Relaxed surfaces of GeSe (P-3m1)

Miller indices refer to the conventional cell with roughly a = 3.7 Å, c = 10.1 Å. A slab's termination, or an adsorbate's site, needn't be the most stable one. Unless it was free, the lattice is the bulk crystal's, which may come from another functional.

A (0001) slab (4 Ge and 4 Se atoms), relaxed in r2SCAN+rVV10:
8
Lattice="3.6276 0 0 -1.8138 3.1416 0 0 0 31.1204" pbc="T T F"
Se 1.814 1.047 6.95
Ge 0 0 8.376
Ge 0 0 12.453
Se 0 2.094 13.879
Se 1.814 1.047 17.242
Ge 0 0 18.668
Ge 0 0 22.744
Se 0 2.094 24.17

A (0001) slab (6 Ge and 6 Se atoms), relaxed in r2SCAN+rVV10 with the first 4 atoms held:
12
Lattice="3.6276 0 0 -1.8138 3.1416 0 0 0 41.4119" pbc="T T F"
Se 1.814 1.047 17.242
Ge 0 0 18.668
Ge 0 0 22.744
Se 0 2.094 24.17
Se 1.814 1.047 6.95
Ge 0 0 8.376
Ge 0 0 12.453
Se 0 2.094 13.879
Se 1.814 1.047 27.533
Ge 0 0 28.959
Ge 0 0 33.036
Se 0 2.094 34.462
